Relaxed structures from a DFT study of Ge on Si's site at the antiphase boundary on (110) in SiC (F-43m)

They can include metastable forms and reference structures, such as a clean host or a free molecule. Learned potentials proposed many of the starting structures, and made any amorphous part.

A guest at one site (C176GeSi175), relaxed in r2SCAN:
352
Lattice="6.1609 -8.7129 0 6.1609 8.7129 0 0 0 34.0665" pbc="T T T"
Si 4.606 -6.326 0.672
Ge 7.701 -6.329 0.671
C 6.105 -5.199 0.679
Si 1.54 -1.97 0.672
Si 4.619 -1.97 0.672
Si 7.701 -1.972 0.672
Si 10.783 -1.97 0.672
C 3.08 -0.88 0.678
C 6.161 -0.883 0.678
C 9.241 -0.883 0.678
Si 4.635 2.387 0.672
Si 7.701 2.385 0.672
C 3.136 3.514 0.679
C 6.169 3.477 0.678
C 9.234 3.477 0.678
C 6.162 7.833 0.678
Si 6.155 -8.515 2.234
Si 3.079 -4.146 2.224
Si 6.151 -4.137 2.229
Si 9.251 -4.137 2.229
C 4.615 -3.052 2.211
C 7.701 -3.06 2.207
Si 3.086 0.198 2.234
Si 6.161 0.208 2.224
Si 9.241 0.208 2.224
C 4.62 1.297 2.207
C 7.701 1.296 2.207
C 10.782 1.297 2.207
Si 6.163 4.567 2.224
C 4.627 5.661 2.211
C 7.701 5.656 2.208
C 1.54 1.258 2.264
Si 4.621 -6.328 3.741
Si 1.54 -1.972 3.745
Si 4.62 -1.971 3.747
Si 7.701 -1.971 3.742
Si 10.782 -1.971 3.747
Si 4.621 2.385 3.741
Si 7.701 2.385 3.74
Si 7.701 -6.33 3.758
C 6.161 -5.241 3.777
C 3.083 -0.889 3.786
C 6.161 -0.884 3.777
C 9.241 -0.884 3.777
C 3.08 3.472 3.777
C 6.161 3.473 3.776
C 9.241 3.473 3.776
C 6.158 7.824 3.786
Si 6.161 -8.501 5.334
Si 3.081 -4.146 5.33
Si 6.162 -4.146 5.331
Si 9.241 -4.146 5.331
C 4.622 -3.065 5.258
C 7.701 -3.063 5.255
Si 3.081 0.212 5.334
Si 6.161 0.212 5.329
Si 9.241 0.212 5.329
C 1.54 1.293 5.269
C 4.621 1.294 5.255
C 7.701 1.294 5.254
C 10.782 1.294 5.255
Si 6.161 4.567 5.33
C 4.619 5.648 5.257
C 7.701 5.648 5.257
Si 4.621 -6.338 6.78
Si 7.701 -6.338 6.789
Si 1.54 -1.982 6.781
Si 4.621 -1.983 6.781
Si 7.701 -1.982 6.78
Si 10.781 -1.983 6.781
Si 4.62 2.374 6.78
Si 7.701 2.374 6.78
C 6.161 -5.245 6.912
C 3.081 -0.889 6.912
C 6.161 -0.888 6.91
C 9.241 -0.888 6.91
C 3.08 3.468 6.912
C 6.161 3.467 6.91
C 9.241 3.468 6.91
C 6.16 7.824 6.913
C 6.161 -4.557 8.398
C 3.08 -0.202 8.398
C 6.161 -0.201 8.396
C 9.241 -0.201 8.396
C 3.08 4.156 8.398
C 6.161 4.155 8.396
C 9.241 4.155 8.397
C 6.161 8.511 8.398
Si 4.621 -3.464 8.527
Si 7.701 -3.463 8.527
Si 1.54 0.892 8.531
Si 4.62 0.892 8.527
Si 7.701 0.893 8.526
Si 10.782 0.892 8.527
Si 4.621 5.249 8.527
Si 7.701 5.249 8.527
Si 6.161 -5.657 9.978
Si 3.08 -1.301 9.978
Si 6.161 -1.301 9.977
Si 9.241 -1.301 9.977
Si 3.08 3.056 9.978
Si 6.161 3.056 9.977
Si 9.241 3.056 9.977
Si 6.161 7.412 9.978
C 4.621 -2.383 10.052
C 7.701 -2.382 10.051
C 1.54 1.974 10.054
C 4.621 1.974 10.051
C 7.701 1.974 10.051
C 10.782 1.974 10.051
C 4.621 6.33 10.052
C 7.701 6.33 10.051
C 6.161 -4.561 11.529
C 3.08 -0.205 11.529
C 6.161 -0.204 11.528
C 9.241 -0.204 11.528
C 3.08 4.152 11.529
C 6.161 4.152 11.529
C 9.241 4.152 11.529
C 6.161 8.508 11.529
Si 4.621 -3.474 11.565
Si 7.701 -3.474 11.564
Si 1.54 0.882 11.566
Si 4.621 0.882 11.564
Si 7.701 0.882 11.564
Si 10.782 0.882 11.564
Si 4.621 5.239 11.565
Si 7.701 5.239 11.564
Si 6.161 -5.654 13.081
C 4.621 -2.385 13.097
C 7.701 -2.385 13.097
Si 3.08 -1.298 13.081
Si 6.161 -1.297 13.081
Si 9.241 -1.297 13.081
C 1.54 1.971 13.098
C 4.621 1.971 13.097
C 7.701 1.971 13.097
C 10.782 1.971 13.097
Si 3.08 3.059 13.081
Si 6.161 3.059 13.081
Si 9.241 3.059 13.081
C 4.621 6.328 13.097
C 7.701 6.328 13.097
Si 6.161 7.415 13.081
C 6.161 -4.563 14.624
Si 4.621 -3.473 14.631
Si 7.701 -3.473 14.631
C 3.08 -0.206 14.624
C 6.161 -0.206 14.624
C 9.241 -0.206 14.624
Si 1.54 0.883 14.632
Si 4.621 0.883 14.631
Si 7.701 0.883 14.631
Si 10.782 0.883 14.631
C 3.08 4.15 14.624
C 6.161 4.15 14.624
C 9.241 4.15 14.624
Si 4.621 5.24 14.631
Si 7.701 5.24 14.631
C 6.161 8.507 14.624
Si 6.161 -5.653 16.168
C 4.621 -2.385 16.168
C 7.701 -2.385 16.168
Si 3.08 -1.296 16.168
Si 6.161 -1.296 16.168
Si 9.241 -1.296 16.168
C 1.54 1.972 16.168
C 4.621 1.972 16.168
C 7.701 1.971 16.168
C 10.782 1.972 16.168
Si 3.08 3.06 16.168
Si 6.161 3.06 16.168
Si 9.241 3.06 16.168
C 4.621 6.328 16.168
C 7.701 6.328 16.168
Si 6.161 7.416 16.168
C 6.161 -4.562 17.711
Si 4.621 -3.473 17.705
Si 7.701 -3.473 17.705
C 3.08 -0.206 17.711
C 6.161 -0.206 17.711
C 9.241 -0.206 17.711
Si 1.54 0.883 17.705
Si 4.621 0.883 17.705
Si 7.701 0.883 17.705
Si 10.782 0.883 17.705
C 3.08 4.15 17.711
C 6.161 4.15 17.711
C 9.241 4.15 17.711
Si 4.621 5.24 17.705
Si 7.701 5.24 17.705
C 6.161 8.507 17.711
C 4.621 -2.385 19.238
C 7.701 -2.385 19.238
C 1.54 1.971 19.238
C 4.621 1.971 19.238
C 7.701 1.971 19.238
C 10.782 1.971 19.238
C 4.621 6.328 19.238
C 7.701 6.328 19.238
Si 6.161 -5.654 19.255
Si 3.08 -1.297 19.255
Si 6.161 -1.297 19.255
Si 9.241 -1.297 19.255
Si 3.08 3.059 19.255
Si 6.161 3.059 19.255
Si 9.241 3.059 19.255
Si 6.161 7.415 19.255
C 6.161 -4.561 20.807
Si 4.621 -3.474 20.771
Si 7.701 -3.474 20.771
C 3.08 -0.204 20.807
C 6.161 -0.204 20.807
C 9.241 -0.204 20.807
Si 1.54 0.882 20.771
Si 4.621 0.882 20.771
Si 7.701 0.882 20.771
Si 10.782 0.882 20.771
C 3.08 4.152 20.807
C 6.161 4.152 20.807
C 9.241 4.152 20.807
Si 4.621 5.239 20.771
Si 7.701 5.239 20.771
C 6.161 8.508 20.807
C 4.621 -2.382 22.284
C 7.701 -2.382 22.284
C 1.54 1.974 22.283
C 4.621 1.974 22.284
C 7.701 1.974 22.284
C 10.782 1.974 22.284
C 4.621 6.33 22.284
C 7.701 6.33 22.284
Si 6.161 -5.657 22.358
Si 3.08 -1.301 22.358
Si 6.161 -1.301 22.359
Si 9.241 -1.301 22.359
Si 3.08 3.056 22.358
Si 6.161 3.056 22.359
Si 9.241 3.056 22.359
Si 6.161 7.412 22.358
Si 4.621 -3.464 23.808
Si 7.701 -3.464 23.809
Si 1.54 0.893 23.807
Si 4.621 0.893 23.809
Si 7.701 0.893 23.809
Si 10.782 0.893 23.809
Si 4.621 5.249 23.808
Si 7.701 5.249 23.809
C 6.161 -4.557 23.938
C 3.08 -0.201 23.938
C 6.161 -0.201 23.939
C 9.241 -0.201 23.939
C 3.08 4.155 23.938
C 6.161 4.155 23.939
C 9.241 4.155 23.939
C 6.161 8.512 23.938
C 6.161 -5.245 25.424
C 3.081 -0.889 25.424
C 6.161 -0.889 25.425
C 9.241 -0.888 25.425
C 3.08 3.468 25.424
C 6.161 3.468 25.425
C 9.241 3.468 25.425
C 6.161 7.824 25.424
Si 4.621 -6.339 25.555
Si 7.701 -6.339 25.552
Si 1.54 -1.983 25.555
Si 4.621 -1.982 25.555
Si 7.701 -1.982 25.555
Si 10.781 -1.982 25.555
Si 4.621 2.374 25.555
Si 7.701 2.374 25.555
Si 6.161 -8.502 27.003
Si 3.081 -4.146 27.005
Si 6.161 -4.145 27.005
Si 9.241 -4.145 27.005
Si 3.08 0.211 27.003
Si 6.161 0.211 27.006
Si 9.241 0.211 27.006
Si 6.161 4.567 27.005
C 4.621 -3.064 27.079
C 7.701 -3.063 27.08
C 1.54 1.292 27.075
C 4.621 1.293 27.08
C 7.701 1.293 27.08
C 10.782 1.293 27.08
C 4.621 5.649 27.079
C 7.701 5.649 27.079
Si 4.621 -6.328 28.593
Si 7.701 -6.329 28.586
C 6.161 -5.242 28.556
Si 1.54 -1.973 28.592
Si 4.621 -1.973 28.592
Si 7.701 -1.972 28.593
Si 10.781 -1.973 28.592
C 3.081 -0.886 28.555
C 6.161 -0.885 28.558
C 9.241 -0.885 28.558
Si 4.621 2.384 28.593
Si 7.701 2.384 28.594
C 3.08 3.471 28.556
C 6.161 3.471 28.557
C 9.242 3.471 28.557
C 6.161 7.827 28.555
Si 6.161 -8.505 30.106
Si 3.081 -4.149 30.11
Si 6.162 -4.149 30.109
Si 9.241 -4.149 30.109
C 4.622 -3.063 30.124
C 7.701 -3.061 30.127
Si 3.081 0.208 30.106
Si 6.161 0.208 30.11
Si 9.241 0.208 30.11
C 1.54 1.296 30.114
C 4.621 1.296 30.127
C 7.701 1.296 30.127
C 10.782 1.296 30.127
Si 6.161 4.564 30.11
C 4.619 5.65 30.124
C 7.701 5.651 30.125
Si 7.701 -6.332 31.645
C 3.083 -0.888 31.646
C 6.158 7.825 31.646
Si 4.621 -6.329 31.662
C 6.161 -5.239 31.655
Si 1.54 -1.973 31.658
Si 4.62 -1.972 31.656
Si 7.701 -1.972 31.661
Si 10.782 -1.972 31.656
C 6.161 -0.883 31.654
C 9.241 -0.883 31.654
Si 4.621 2.384 31.662
Si 7.701 2.384 31.662
C 3.08 3.474 31.655
C 6.161 3.474 31.655
C 9.241 3.474 31.655
C 1.54 1.257 33.143
Si 6.155 -8.516 33.189
Si 3.079 -4.147 33.199
Si 6.151 -4.138 33.194
Si 9.251 -4.138 33.194
C 4.615 -3.052 33.195
C 7.701 -3.061 33.2
Si 3.086 0.197 33.189
Si 6.161 0.207 33.2
Si 9.241 0.207 33.2
C 4.62 1.296 33.2
C 7.701 1.296 33.2
C 10.782 1.296 33.2
Si 6.163 4.566 33.199
C 4.627 5.661 33.195
C 7.701 5.656 33.199

A guest at one site (C176GeSi175), relaxed in r2SCAN:
352
Lattice="6.1609 -8.7129 0 6.1609 8.7129 0 0 0 34.0665" pbc="T T T"
Si 4.621 -6.329 0.672
Si 7.701 -6.329 0.671
C 6.161 -5.239 0.678
Si 1.54 -1.972 0.672
Si 4.621 -1.972 0.671
Si 7.701 -1.972 0.672
Si 10.782 -1.972 0.672
C 3.081 -0.883 0.678
C 6.161 -0.883 0.678
C 9.242 -0.883 0.678
Si 4.621 2.384 0.672
Si 7.701 2.384 0.672
C 3.081 3.474 0.678
C 6.161 3.474 0.678
C 9.242 3.474 0.678
C 6.161 7.83 0.678
Si 6.161 -8.504 2.222
Si 3.081 -4.148 2.222
Si 6.161 -4.148 2.222
Si 9.242 -4.148 2.222
C 4.621 -3.06 2.205
C 7.701 -3.06 2.205
Si 3.081 0.209 2.222
Si 6.161 0.209 2.222
Si 9.242 0.209 2.222
C 1.54 1.296 2.205
C 4.621 1.296 2.205
C 7.701 1.296 2.205
C 10.782 1.296 2.205
Si 6.161 4.565 2.222
C 4.621 5.653 2.205
C 7.701 5.653 2.205
Si 4.621 -6.328 3.738
Si 7.701 -6.328 3.738
Si 1.54 -1.971 3.738
Si 4.621 -1.971 3.738
Si 7.701 -1.971 3.738
Si 10.782 -1.971 3.738
Si 4.621 2.385 3.738
Si 7.701 2.385 3.738
C 6.161 -5.241 3.773
C 3.081 -0.884 3.774
C 6.161 -0.884 3.774
C 9.242 -0.884 3.774
C 3.081 3.472 3.774
C 6.161 3.472 3.774
C 9.242 3.472 3.774
C 6.161 7.828 3.774
Si 6.161 -8.501 5.326
Si 3.081 -4.144 5.326
Si 6.161 -4.144 5.324
Si 9.242 -4.144 5.326
C 4.621 -3.063 5.251
C 7.701 -3.063 5.251
Si 3.081 0.212 5.326
Si 6.161 0.212 5.326
Si 9.242 0.212 5.326
C 1.54 1.294 5.251
C 4.621 1.294 5.251
C 7.701 1.294 5.251
C 10.782 1.294 5.251
Si 6.161 4.569 5.326
C 4.621 5.65 5.252
C 7.701 5.65 5.252
Si 4.621 -6.338 6.775
Si 7.701 -6.338 6.775
Si 1.541 -1.981 6.776
Si 4.621 -1.981 6.775
Si 7.701 -1.981 6.775
Si 10.782 -1.981 6.776
Si 4.621 2.375 6.776
Si 7.701 2.375 6.776
C 6.161 -5.244 6.903
C 3.081 -0.888 6.905
C 6.161 -0.888 6.906
C 9.242 -0.888 6.905
C 3.081 3.469 6.906
C 6.161 3.469 6.906
C 9.242 3.469 6.906
C 6.161 7.825 6.906
C 6.161 -4.557 8.388
C 3.08 -0.2 8.391
C 6.161 -0.2 8.392
C 9.242 -0.2 8.391
C 3.081 4.156 8.392
C 6.161 4.156 8.392
C 9.242 4.156 8.392
C 6.161 8.512 8.392
Si 4.621 -3.463 8.52
Si 7.701 -3.463 8.52
Si 1.54 0.893 8.522
Si 4.621 0.894 8.522
Si 7.702 0.894 8.522
Si 10.782 0.893 8.522
Si 4.621 5.25 8.522
Si 7.701 5.25 8.522
Si 6.161 -5.656 9.965
C 4.621 -2.381 10.044
C 7.702 -2.381 10.044
Si 3.08 -1.3 9.971
Si 6.161 -1.3 9.971
Si 9.242 -1.3 9.971
C 1.54 1.975 10.045
C 4.621 1.975 10.047
C 7.701 1.975 10.047
C 10.782 1.975 10.045
Si 3.081 3.056 9.972
Si 6.161 3.056 9.973
Si 9.242 3.056 9.972
C 4.621 6.331 10.047
C 7.701 6.331 10.047
Si 6.161 7.412 9.973
C 6.161 -4.56 11.512
C 3.079 -0.202 11.522
C 6.161 -0.203 11.523
C 9.243 -0.202 11.522
C 3.081 4.152 11.525
C 6.161 4.152 11.525
C 9.242 4.152 11.525
C 6.161 8.509 11.525
Si 4.621 -3.473 11.556
Si 7.701 -3.473 11.556
Si 1.54 0.884 11.559
Si 4.621 0.884 11.56
Si 7.702 0.884 11.56
Si 10.782 0.884 11.559
Si 4.621 5.239 11.561
Si 7.701 5.239 11.561
Si 6.161 -5.651 13.061
C 4.618 -2.38 13.086
C 7.704 -2.38 13.086
Si 3.081 -1.297 13.072
Si 6.161 -1.296 13.075
Si 9.241 -1.297 13.072
C 1.54 1.971 13.095
C 4.621 1.971 13.095
C 7.701 1.971 13.095
C 10.782 1.971 13.095
Si 3.081 3.059 13.078
Si 6.161 3.059 13.079
Si 9.242 3.059 13.078
C 4.621 6.328 13.094
C 7.701 6.328 13.094
Si 6.161 7.416 13.077
C 6.161 -4.524 14.565
Si 4.616 -3.463 14.619
Si 7.707 -3.463 14.619
C 3.087 -0.214 14.618
C 6.161 -0.209 14.622
C 9.236 -0.214 14.618
Si 1.55 0.872 14.624
Si 4.623 0.881 14.629
Si 7.7 0.881 14.629
Si 10.772 0.872 14.624
C 3.08 4.15 14.623
C 6.161 4.15 14.623
C 9.242 4.15 14.623
Si 4.621 5.24 14.63
Si 7.701 5.24 14.629
C 6.161 8.507 14.623
Ge 6.161 -5.653 16.168
C 4.622 -2.388 16.168
C 7.7 -2.388 16.168
Si 3.082 -1.299 16.168
Si 6.161 -1.298 16.168
Si 9.24 -1.299 16.168
C 1.596 1.931 16.168
C 10.726 1.931 16.168
C 4.629 1.969 16.168
C 7.694 1.969 16.168
Si 3.095 3.057 16.168
Si 6.161 3.059 16.168
Si 9.227 3.057 16.168
C 4.621 6.328 16.168
C 7.701 6.328 16.168
Si 6.161 7.417 16.168
Si 4.616 -3.463 17.717
Si 7.707 -3.463 17.717
C 3.087 -0.214 17.718
C 6.161 -0.209 17.714
C 9.236 -0.214 17.718
Si 1.55 0.872 17.712
Si 4.623 0.881 17.707
Si 7.7 0.881 17.707
Si 10.772 0.872 17.712
C 3.08 4.15 17.713
C 6.161 4.15 17.713
C 9.242 4.15 17.713
Si 4.621 5.24 17.706
Si 7.701 5.24 17.706
C 6.161 8.507 17.713
C 6.161 -4.524 17.771
C 1.54 1.971 19.241
C 4.621 1.971 19.241
C 7.701 1.971 19.241
C 10.782 1.971 19.241
C 4.621 6.328 19.242
C 7.701 6.328 19.242
Si 6.161 -5.651 19.274
C 4.618 -2.38 19.25
C 7.704 -2.38 19.25
Si 3.081 -1.297 19.264
Si 6.161 -1.296 19.261
Si 9.241 -1.297 19.264
Si 3.081 3.059 19.258
Si 6.161 3.059 19.257
Si 9.242 3.059 19.258
Si 6.161 7.415 19.258
C 6.161 -4.56 20.824
Si 4.621 -3.473 20.78
Si 7.702 -3.473 20.78
C 3.079 -0.202 20.813
C 6.161 -0.203 20.813
C 9.243 -0.202 20.813
Si 1.54 0.884 20.777
Si 4.621 0.883 20.776
Si 7.702 0.884 20.776
Si 10.783 0.884 20.777
C 3.081 4.152 20.811
C 6.161 4.152 20.81
C 9.242 4.152 20.811
Si 4.621 5.239 20.775
Si 7.701 5.239 20.775
C 6.161 8.509 20.811
C 4.621 -2.381 22.292
C 7.702 -2.381 22.292
C 1.54 1.975 22.29
C 4.621 1.975 22.289
C 7.702 1.975 22.289
C 10.782 1.975 22.29
C 4.621 6.331 22.289
C 7.701 6.331 22.289
Si 6.161 -5.656 22.37
Si 3.08 -1.3 22.365
Si 6.161 -1.3 22.365
Si 9.242 -1.3 22.365
Si 3.081 3.056 22.364
Si 6.161 3.056 22.363
Si 9.242 3.056 22.364
Si 6.161 7.412 22.363
Si 4.621 -3.463 23.816
Si 7.702 -3.463 23.816
Si 1.54 0.893 23.814
Si 4.621 0.893 23.814
Si 7.702 0.893 23.814
Si 10.782 0.893 23.814
Si 4.621 5.25 23.813
Si 7.701 5.25 23.813
C 6.161 -4.557 23.948
C 3.081 -0.2 23.945
C 6.161 -0.2 23.944
C 9.242 -0.2 23.945
C 3.081 4.156 23.944
C 6.161 4.156 23.943
C 9.242 4.156 23.944
C 6.161 8.512 23.944
C 6.161 -5.244 25.433
C 3.081 -0.888 25.431
C 6.161 -0.888 25.43
C 9.242 -0.888 25.431
C 3.081 3.469 25.43
C 6.161 3.469 25.43
C 9.242 3.469 25.43
C 6.161 7.825 25.43
Si 4.621 -6.338 25.561
Si 7.701 -6.338 25.561
Si 1.541 -1.981 25.56
Si 4.621 -1.981 25.561
Si 7.701 -1.981 25.561
Si 10.782 -1.981 25.56
Si 4.621 2.375 25.56
Si 7.702 2.375 25.56
Si 6.161 -8.501 27.01
Si 3.081 -4.144 27.01
Si 6.161 -4.144 27.012
Si 9.242 -4.144 27.01
Si 3.081 0.212 27.01
Si 6.161 0.212 27.01
Si 9.242 0.212 27.01
Si 6.161 4.568 27.01
C 4.621 -3.063 27.085
C 7.701 -3.063 27.085
C 1.541 1.294 27.085
C 4.621 1.294 27.084
C 7.701 1.294 27.084
C 10.782 1.294 27.085
C 4.621 5.65 27.084
C 7.701 5.65 27.084
Si 4.621 -6.328 28.598
Si 7.701 -6.328 28.598
C 6.161 -5.241 28.563
Si 1.541 -1.971 28.598
Si 4.621 -1.971 28.598
Si 7.701 -1.971 28.598
Si 10.782 -1.971 28.598
C 3.081 -0.884 28.562
C 6.161 -0.884 28.562
C 9.242 -0.884 28.562
Si 4.621 2.385 28.598
Si 7.701 2.385 28.598
C 3.081 3.472 28.562
C 6.161 3.472 28.562
C 9.242 3.472 28.562
C 6.161 7.828 28.562
Si 6.161 -8.504 30.114
Si 3.081 -4.148 30.114
Si 6.161 -4.148 30.114
Si 9.242 -4.148 30.114
C 4.621 -3.06 30.131
C 7.701 -3.06 30.131
Si 3.081 0.209 30.114
Si 6.161 0.209 30.114
Si 9.242 0.209 30.114
C 1.541 1.296 30.131
C 4.621 1.296 30.131
C 7.701 1.296 30.131
C 10.782 1.296 30.131
Si 6.161 4.565 30.114
C 4.621 5.653 30.13
C 7.701 5.653 30.131
Si 4.621 -6.329 31.665
Si 7.701 -6.329 31.664
C 6.161 -5.239 31.658
Si 1.541 -1.972 31.664
Si 4.621 -1.972 31.665
Si 7.701 -1.972 31.665
Si 10.782 -1.972 31.664
C 3.081 -0.883 31.658
C 6.161 -0.883 31.658
C 9.242 -0.883 31.658
Si 4.621 2.384 31.664
Si 7.701 2.384 31.664
C 3.081 3.474 31.658
C 6.161 3.474 31.658
C 9.242 3.474 31.658
C 6.161 7.83 31.658
Si 6.161 -8.505 33.201
Si 3.081 -4.149 33.201
Si 6.161 -4.149 33.201
Si 9.242 -4.149 33.201
C 4.621 -3.06 33.201
C 7.701 -3.06 33.201
Si 3.081 0.208 33.201
Si 6.161 0.208 33.201
Si 9.242 0.208 33.201
C 1.54 1.296 33.201
C 4.621 1.296 33.201
C 7.701 1.296 33.201
C 10.782 1.296 33.201
Si 6.161 4.564 33.201
C 4.621 5.653 33.201
C 7.701 5.653 33.201
